Relaxed structures: Fm-3m Li2O(111) on Pnma Zr3N4(100)

4 cells of Li2O(111) on 1 of Zr3N4(100), with [10-1] along [010]; the film is strained by +1.6% and −3.3% in the plane and +0.6% along its normal. The learned potential PET-MAD placed the film on the substrate, for up to three pairs of terminations. DFT then relaxed up to 6 Å on each side of the interface, with the rest of the substrate held and the rest of the film rigid, and the same atoms of each slab alone.

The interface (56 Li, 40 N, 28 O and 30 Zr atoms), relaxed in r2SCAN+rVV10:
154
Lattice="3.2794 0 0 0 10.8134 0 0 0 56" pbc="T T F"
N 2.455 2.874 6.958
Zr 0.815 4.011 7.251
N 2.459 0.193 7.379
N 2.459 5.668 7.89
Zr 0.818 9.987 7.961
Zr 0.816 6.855 8.689
N 2.461 8.454 8.73
Zr 2.457 1.744 8.798
N 0.817 3.204 9.145
N 0.817 0.17 9.828
Zr 2.459 4.372 10.348
N 0.819 5.771 10.36
Zr 2.46 9.453 10.718
N 2.458 2.429 11.292
N 0.821 8.397 11.435
Zr 0.82 1.345 12.012
N 2.46 5.105 12.343
Zr 0.82 6.418 12.385
N 2.46 10.616 12.738
Zr 0.82 9.216 13.598
N 2.46 7.728 13.65
N 0.82 2.321 13.908
Zr 2.46 3.809 13.96
N 0.82 5.21 14.819
Zr 2.46 1.012 15.173
N 0.82 10.511 15.215
Zr 2.46 6.752 15.546
N 2.46 2.964 16.17
N 0.82 7.849 16.27
Zr 0.82 4.061 16.895
N 2.46 0.302 17.225
Zr 0.82 9.802 17.267
N 2.46 5.604 17.621
Zr 0.82 7.004 18.48
N 2.46 8.492 18.533
Zr 2.46 1.597 18.842
N 0.82 3.086 18.79
N 0.82 0.197 19.702
Zr 2.46 4.395 20.056
N 0.82 5.709 20.097
Zr 2.46 9.468 20.428
N 2.46 2.443 21.053
N 0.82 8.371 21.152
Zr 0.82 1.345 21.777
N 2.46 5.105 22.107
Zr 0.82 6.418 22.149
N 2.46 10.616 22.503
N 2.46 7.728 23.415
Zr 0.82 9.216 23.363
N 0.82 2.321 23.672
Zr 2.46 3.809 23.724
N 0.82 5.21 24.584
Zr 2.46 1.012 24.938
N 0.82 10.511 24.98
Zr 2.46 6.769 25.332
N 0.821 7.87 25.946
N 2.457 2.976 25.965
Zr 0.82 4.08 26.675
N 2.463 0.334 26.945
Zr 0.823 9.753 26.957
N 2.447 5.58 27.471
N 2.467 8.565 28.093
Zr 0.829 7.106 28.395
Zr 2.466 1.476 28.556
N 0.82 3.063 28.688
N 0.83 0.268 29.433
Zr 2.428 4.469 29.628
N 0.789 5.664 29.927
Zr 2.456 9.468 30.061
N 0.835 8.257 30.331
Li 2.922 6.947 31.186
O 2.444 4.07 31.75
Li 0.8 0.083 31.799
Li 2.411 2.218 31.827
Li 0.851 5.184 31.792
O 2.448 9.904 32.212
Li 0.886 8.558 32.394
O 0.782 1.622 32.702
O 0.703 6.701 32.794
Li 0.749 3.387 33.022
Li 2.428 0.685 33.333
Li 2.351 6.284 33.417
Li 2.428 9.56 34.443
Li 0.778 1.616 34.589
Li 0.73 7.08 34.625
Li 2.403 4.322 34.783
O 2.415 0.69 35.246
O 0.763 3.448 35.202
O 2.388 6.102 35.329
O 0.77 8.801 35.29
Li 2.41 2.46 35.919
Li 0.773 10.578 35.878
Li 0.759 5.277 35.953
Li 2.394 7.939 35.965
Li 2.403 0.683 37.255
Li 0.763 3.386 37.255
Li 2.403 6.09 37.255
Li 0.763 8.793 37.255
O 2.405 2.49 37.919
O 0.765 5.193 37.919
O 2.405 7.896 37.919
O 0.765 10.6 37.919
Li 0.763 1.593 38.583
Li 2.403 4.296 38.583
Li 0.763 7 38.583
Li 2.403 9.703 38.583
Li 2.403 2.485 39.906
Li 0.763 5.189 39.906
Li 2.403 7.892 39.906
Li 0.763 10.595 39.906
O 0.765 1.589 40.57
O 2.405 4.292 40.57
O 0.765 6.995 40.57
O 2.405 9.699 40.57
Li 2.403 0.692 41.234
Li 0.763 3.395 41.234
Li 2.403 6.099 41.234
Li 0.763 8.802 41.234
Li 0.763 1.584 42.556
Li 2.403 4.287 42.556
Li 0.763 6.991 42.556
Li 2.403 9.694 42.556
O 2.405 0.688 43.221
O 0.765 3.391 43.221
O 2.405 6.094 43.221
O 0.765 8.797 43.221
Li 2.403 2.494 43.885
Li 0.763 5.197 43.885
Li 2.403 7.901 43.885
Li 0.763 10.604 43.885
Li 2.404 0.673 45.191
Li 0.764 3.376 45.191
Li 2.404 6.079 45.191
Li 0.764 8.783 45.191
O 2.409 2.477 45.841
O 0.769 5.181 45.841
O 2.409 7.884 45.841
O 0.769 10.587 45.841
Li 0.762 1.577 46.504
Li 2.402 4.28 46.504
Li 0.762 6.983 46.504
Li 2.402 9.687 46.504
Li 2.405 2.452 47.817
Li 0.765 5.156 47.817
Li 2.405 7.859 47.817
Li 0.765 10.562 47.817
O 0.764 1.551 48.48
O 2.404 4.255 48.48
O 0.764 6.958 48.48
O 2.404 9.662 48.48
Li 2.401 0.643 49.114
Li 0.761 3.347 49.114
Li 2.401 6.05 49.114
Li 0.761 8.754 49.114

The strained slab of Fm-3m Li2O(111) alone (56 Li and 28 O atoms), relaxed in r2SCAN+rVV10:
84
Lattice="3.2794 0 0 0 10.8134 0 0 0 30.24" pbc="T T F"
Li 2.407 2.538 6.549
Li 0.768 5.242 6.549
Li 2.407 7.945 6.549
Li 0.768 10.648 6.549
O 0.768 1.629 7.182
O 2.408 4.333 7.182
O 0.768 7.036 7.182
O 2.408 9.739 7.182
Li 2.408 0.728 7.851
Li 0.768 3.432 7.851
Li 2.408 6.135 7.851
Li 0.768 8.838 7.851
Li 0.768 1.608 9.169
Li 2.408 4.311 9.169
Li 0.768 7.015 9.169
Li 2.408 9.718 9.169
O 2.408 0.708 9.831
O 0.768 3.411 9.831
O 2.408 6.115 9.831
O 0.768 8.818 9.831
Li 2.408 2.511 10.493
Li 0.768 5.215 10.493
Li 2.408 7.918 10.493
Li 0.768 10.621 10.493
Li 2.407 0.688 11.805
Li 0.768 3.391 11.805
Li 2.407 6.095 11.805
Li 0.768 8.798 11.805
O 2.409 2.495 12.469
O 0.769 5.198 12.469
O 2.409 7.901 12.469
O 0.769 10.605 12.469
Li 0.767 1.598 13.133
Li 2.407 4.301 13.133
Li 0.767 7.005 13.133
Li 2.407 9.708 13.133
Li 2.407 2.49 14.456
Li 0.768 5.194 14.456
Li 2.407 7.897 14.456
Li 0.768 10.6 14.456
O 0.769 1.593 15.12
O 2.409 4.297 15.12
O 0.769 7 15.12
O 2.409 9.704 15.12
Li 2.407 0.697 15.784
Li 0.767 3.4 15.784
Li 2.407 6.104 15.784
Li 0.767 8.807 15.784
Li 0.768 1.589 17.107
Li 2.407 4.292 17.107
Li 0.768 6.996 17.107
Li 2.407 9.699 17.107
O 2.409 0.692 17.771
O 0.769 3.396 17.771
O 2.409 6.099 17.771
O 0.769 8.802 17.771
Li 2.407 2.499 18.435
Li 0.767 5.202 18.435
Li 2.407 7.906 18.435
Li 0.767 10.609 18.435
Li 2.408 0.678 19.742
Li 0.768 3.381 19.742
Li 2.408 6.084 19.742
Li 0.768 8.788 19.742
O 2.413 2.482 20.392
O 0.773 5.186 20.392
O 2.413 7.889 20.392
O 0.773 10.592 20.392
Li 0.767 1.581 21.054
Li 2.406 4.285 21.054
Li 0.767 6.988 21.054
Li 2.406 9.691 21.054
Li 2.409 2.457 22.367
Li 0.77 5.16 22.367
Li 2.409 7.864 22.367
Li 0.77 10.567 22.367
O 0.769 1.556 23.031
O 2.409 4.26 23.031
O 0.769 6.963 23.031
O 2.409 9.666 23.031
Li 2.405 0.648 23.665
Li 0.765 3.352 23.665
Li 2.405 6.055 23.665
Li 0.765 8.758 23.665

The interface (56 Li, 40 N, 28 O and 30 Zr atoms), relaxed in r2SCAN+rVV10:
154
Lattice="3.2794 0 0 0 10.8134 0 0 0 57.6" pbc="T T F"
N 2.456 7.894 7.206
Zr 0.817 8.92 7.677
N 0.836 0.218 8.058
N 0.819 5.283 8.633
Zr 2.474 1.109 8.878
Zr 2.458 6.509 8.879
N 0.817 8.097 9.617
N 2.455 2.812 9.966
Zr 0.815 4.086 10.309
N 2.468 0.166 10.682
Zr 0.829 9.7 10.97
N 2.457 5.658 11.112
Zr 0.816 6.895 11.947
N 2.458 8.456 12.057
Zr 2.46 1.676 12.29
N 0.819 3.135 12.355
N 0.82 0.197 13.207
Zr 2.46 4.395 13.56
N 0.82 5.709 13.602
Zr 2.46 9.468 13.933
N 2.46 2.443 14.557
N 0.82 8.371 14.657
Zr 0.82 1.345 15.281
N 2.46 5.105 15.612
Zr 0.82 6.418 15.654
N 2.46 10.616 16.008
N 2.46 7.728 16.92
Zr 0.82 9.216 16.867
N 0.82 2.321 17.177
Zr 2.46 3.809 17.229
N 0.82 5.21 18.089
Zr 2.46 1.012 18.443
N 0.82 10.511 18.484
Zr 2.46 6.752 18.815
N 2.46 2.964 19.44
N 0.82 7.849 19.539
Zr 0.82 4.061 20.164
N 2.46 0.302 20.494
Zr 0.82 9.802 20.536
N 2.46 5.604 20.89
Zr 0.82 7.004 21.75
N 2.46 8.492 21.802
Zr 2.46 1.597 22.111
N 0.82 3.086 22.059
N 0.82 0.197 22.971
Zr 2.46 4.395 23.325
N 0.82 5.709 23.367
Zr 2.46 9.468 23.697
N 2.46 2.443 24.322
N 0.82 8.371 24.421
Zr 0.82 1.345 25.046
N 2.46 5.105 25.377
Zr 0.82 6.418 25.418
N 2.46 10.616 25.772
N 2.46 7.707 26.679
Zr 0.82 9.15 26.685
N 0.82 2.335 26.911
Zr 2.46 3.891 26.995
N 0.82 5.136 27.829
Zr 2.46 1.1 28.026
N 0.82 10.607 28.313
Zr 2.459 6.678 28.747
N 0.82 7.894 29.194
N 2.46 2.646 29.335
Zr 0.82 4.146 30.013
Zr 0.82 9.669 30.12
N 2.46 5.402 30.375
N 2.46 10.489 31.022
Zr 2.46 1.77 31.511
N 0.821 2.898 31.687
Li 2.451 5.228 33.039
Li 2.46 10.181 33.078
Li 0.819 7.729 33.296
O 2.461 1.445 33.643
Li 0.822 2.65 33.553
O 0.82 9.533 33.921
O 2.459 6.917 33.989
O 0.824 4.305 34.203
Li 0.821 0.508 34.413
Li 2.46 8.673 34.635
Li 0.819 6.043 34.672
Li 2.464 3.729 34.782
Li 2.461 1.557 35.857
Li 0.821 9.616 35.909
Li 2.459 6.922 35.974
Li 0.823 4.269 36.096
O 0.821 0.65 36.493
O 2.46 8.75 36.618
O 2.462 3.332 36.661
O 0.821 6.057 36.687
Li 2.461 10.558 37.224
Li 0.821 2.414 37.273
Li 2.461 5.173 37.337
Li 0.821 7.857 37.296
Li 0.821 0.62 38.609
Li 2.46 3.323 38.609
Li 0.821 6.027 38.609
Li 2.46 8.73 38.609
O 0.822 2.427 39.273
O 2.462 5.13 39.273
O 0.822 7.833 39.273
O 2.462 10.537 39.273
Li 2.46 1.53 39.937
Li 0.82 4.233 39.937
Li 2.46 6.937 39.937
Li 0.82 9.64 39.937
Li 0.821 2.422 41.26
Li 2.46 5.125 41.26
Li 0.821 7.829 41.26
Li 2.46 10.532 41.26
O 2.462 1.526 41.924
O 0.822 4.229 41.924
O 2.462 6.932 41.924
O 0.822 9.636 41.924
Li 0.82 0.629 42.588
Li 2.46 3.332 42.588
Li 0.82 6.036 42.588
Li 2.46 8.739 42.588
Li 2.46 1.521 43.911
Li 0.821 4.224 43.911
Li 2.46 6.928 43.911
Li 0.821 9.631 43.911
O 0.822 0.625 44.575
O 2.462 3.328 44.575
O 0.822 6.031 44.575
O 2.462 8.735 44.575
Li 0.82 2.431 45.239
Li 2.46 5.135 45.239
Li 0.82 7.838 45.239
Li 2.46 10.541 45.239
Li 0.821 0.61 46.545
Li 2.461 3.313 46.545
Li 0.821 6.016 46.545
Li 2.461 8.72 46.545
O 0.826 2.414 47.196
O 2.466 5.118 47.196
O 0.826 7.821 47.196
O 2.466 10.524 47.196
Li 2.459 1.514 47.858
Li 0.82 4.217 47.858
Li 2.459 6.92 47.858
Li 0.82 9.623 47.858
Li 0.823 2.389 49.172
Li 2.462 5.093 49.172
Li 0.823 7.796 49.172
Li 2.462 10.499 49.172
O 2.461 1.488 49.835
O 0.822 4.192 49.835
O 2.461 6.895 49.835
O 0.822 9.598 49.835
Li 0.818 0.581 50.469
Li 2.458 3.284 50.469
Li 0.818 5.987 50.469
Li 2.458 8.691 50.469

The interface (56 Li, 40 N, 28 O and 30 Zr atoms), relaxed in r2SCAN+rVV10:
154
Lattice="3.2794 0 0 0 10.8134 0 0 0 57.6" pbc="T T F"
N 0.824 2.45 7.286
Zr 2.46 3.729 7.552
N 0.824 5.266 8.259
Zr 2.45 0.949 8.493
N 0.811 10.53 8.506
Zr 2.459 6.614 9.134
N 2.463 2.999 9.53
N 0.821 7.79 9.713
Zr 0.823 4.029 10.353
Zr 0.815 9.835 10.454
N 2.453 0.337 10.582
N 2.46 5.618 10.968
Zr 0.818 7.105 11.912
N 2.459 8.489 11.946
N 0.822 3.067 12.192
Zr 2.461 1.533 12.289
N 0.82 0.197 13.111
Zr 2.46 4.395 13.465
N 0.82 5.709 13.507
Zr 2.46 9.468 13.838
N 2.46 2.443 14.462
N 0.82 8.371 14.562
Zr 0.82 1.345 15.186
N 2.46 5.105 15.517
Zr 0.82 6.418 15.559
N 2.46 10.616 15.913
N 2.46 7.728 16.825
Zr 0.82 9.216 16.772
N 0.82 2.321 17.082
Zr 2.46 3.809 17.134
N 0.82 5.21 17.994
Zr 2.46 1.012 18.347
N 0.82 10.511 18.389
Zr 2.46 6.752 18.72
N 2.46 2.964 19.345
N 0.82 7.849 19.444
Zr 0.82 4.061 20.069
N 2.46 0.302 20.399
Zr 0.82 9.802 20.441
N 2.46 5.604 20.795
Zr 0.82 7.004 21.654
N 2.46 8.492 21.707
Zr 2.46 1.597 22.016
N 0.82 3.086 21.964
N 0.82 0.197 22.876
Zr 2.46 4.395 23.23
N 0.82 5.709 23.271
Zr 2.46 9.468 23.602
N 2.46 2.443 24.227
N 0.82 8.371 24.326
Zr 0.82 1.345 24.951
N 2.46 5.105 25.281
Zr 0.82 6.418 25.323
N 2.46 10.616 25.677
N 2.456 7.724 26.539
Zr 0.816 9.25 26.556
N 0.821 2.35 26.838
Zr 2.46 3.739 26.841
N 0.821 5.218 27.784
N 0.824 10.575 28.163
Zr 2.463 1.047 28.309
Zr 2.449 6.843 28.422
N 2.46 3.055 29.092
N 0.813 7.92 29.055
Zr 0.823 4.229 29.625
Zr 0.827 9.857 30.161
N 2.463 0.299 30.285
N 2.45 5.567 30.566
Zr 0.763 7.059 31.328
N 2.467 8.414 31.38
Li 2.291 5.288 32.806
Li 2.047 0.394 33.142
Li 0.201 9.059 33.08
Li 0.46 2.897 33.225
O 0.627 6.472 33.33
O 2.15 3.846 33.881
O 0.435 1.224 33.958
O 1.945 9.456 34.033
Li 2.042 7.566 34.147
Li 0.552 4.794 34.46
Li 2.095 2.07 34.591
Li 0.4 10.34 34.711
Li 2.138 3.935 35.837
Li 0.452 1.281 35.942
Li 0.458 6.683 35.91
Li 2.045 9.322 35.885
O 0.476 4.874 36.484
O 2.093 7.52 36.492
O 2.097 2.167 36.578
O 0.429 10.267 36.616
Li 2.087 0.337 37.228
Li 0.469 3.072 37.211
Li 2.099 5.736 37.179
Li 0.434 8.471 37.212
Li 2.092 2.174 38.531
Li 0.452 4.878 38.531
Li 2.092 7.581 38.531
Li 0.452 10.284 38.531
O 2.093 0.367 39.196
O 0.453 3.071 39.196
O 2.093 5.774 39.196
O 0.453 8.477 39.196
Li 0.452 1.264 39.86
Li 2.091 3.967 39.86
Li 0.452 6.671 39.86
Li 2.091 9.374 39.86
Li 2.092 0.372 41.182
Li 0.452 3.075 41.182
Li 2.092 5.779 41.182
Li 0.452 8.482 41.182
O 0.453 1.269 41.847
O 2.093 3.972 41.847
O 0.453 6.675 41.847
O 2.093 9.379 41.847
Li 2.091 2.165 42.511
Li 0.452 4.869 42.511
Li 2.091 7.572 42.511
Li 0.452 10.275 42.511
Li 0.452 1.273 43.833
Li 2.092 3.976 43.833
Li 0.452 6.68 43.833
Li 2.092 9.383 43.833
O 2.093 2.17 44.498
O 0.453 4.873 44.498
O 2.093 7.576 44.498
O 0.453 10.28 44.498
Li 2.091 0.363 45.162
Li 0.452 3.066 45.162
Li 2.091 5.77 45.162
Li 0.452 8.473 45.162
Li 2.092 2.184 46.468
Li 0.453 4.888 46.468
Li 2.092 7.591 46.468
Li 0.453 10.294 46.468
O 2.097 0.38 47.118
O 0.457 3.083 47.118
O 2.097 5.786 47.118
O 0.457 8.49 47.118
Li 0.451 1.281 47.781
Li 2.091 3.984 47.781
Li 0.451 6.687 47.781
Li 2.091 9.391 47.781
Li 2.094 0.405 49.094
Li 0.454 3.108 49.094
Li 2.094 5.812 49.094
Li 0.454 8.515 49.094
O 0.453 1.306 49.757
O 2.093 4.009 49.757
O 0.453 6.712 49.757
O 2.093 9.416 49.757
Li 2.089 2.214 50.391
Li 0.449 4.917 50.391
Li 2.089 7.62 50.391
Li 0.449 10.324 50.391
